Computed properties of Cs2NiF5 (P4/mmm)

Cs2NiF5 was modelled from Cs2CoF5 (P4/mmm; itself a constructed crystal) by replacing Co by Ni.

r2SCAN: meta-GGA DFT (our DFT code), gave the structure
HSE06: hybrid DFT (our DFT code), at the r2SCAN geometry
PBEsol: plane-wave DFT (our DFT code), relaxed for itself

Computing times, on virtual CPUs of a shared AMD EPYC server
Method | k-points | One run
r2SCAN (our DFT code) | 5×5×5 | 75 s on 2 CPUs
r2SCAN (VASP) | 5×5×5 | not given
PBEsol (our DFT code) | 5×5×5 | 59 s on 1 CPU
MS1 (VASP) | 5×5×5 | not given
r2SCAN+rVV10 (our DFT code) | 5×5×5 | 46 s on 2 CPUs
HSE06 (our DFT code) | 5×5×5 | 54 s on 16 CPUs
HSE06 (VASP) | 3×3×3 | not given
One run is the wall time to compute the 16-atom cell from scratch, at fixed geometry with those k-points, plus any analysis of its bands, orbitals and charges, which differs between methods.

Bulk Cs2NiF5 was computed with one antiparallel order, which can lower its symmetry. At its relaxed geometry under PBEsol, the parallel order ends about 70 meV per magnetic atom higher, and no other order was tried. That test may not hold for r2SCAN, which finds much larger moments.

{"space_group": "P4/mmm (No. 123)", "abc_angstrom": [6.381, 6.381, 4.096], "angles": [90, 90, 90], "sites": [["F", "1b", 0, 0, 0.5], ["F", "4j", 0.201, 0.201, 0], ["Ni", "1a", 0, 0, 0], ["Cs", "2e", 0, 0.5, 0.5]]}

Ni has 6 F at 1.81 to 2.05 Å.

Property | Method and value
Band gap (eV) | r2SCAN gives 1.46, HSE06 gives 3.69, PBEsol gives 0.83
Formation energy (eV/atom) | r2SCAN gives −2.610, PBEsol gives −2.321
Volume per atom (Å³) | r2SCAN gives 20.85, PBEsol gives 20.38
Bulk modulus (GPa) | PBEsol gives 26
Shear modulus (GPa) | PBEsol gives 14
Debye temperature from elasticity (K) | PBEsol gives 223

In r2SCAN the gap is nearly direct; the valence edge is mainly Ni d and F p; the conduction edge is mainly Ni d and F p. PBEsol+DMFT in the program w2dynamics has no result, as its moments came out too far above those with which the cell was relaxed.

At 0 K, PBEsol finds no imaginary vibration at the zone centre.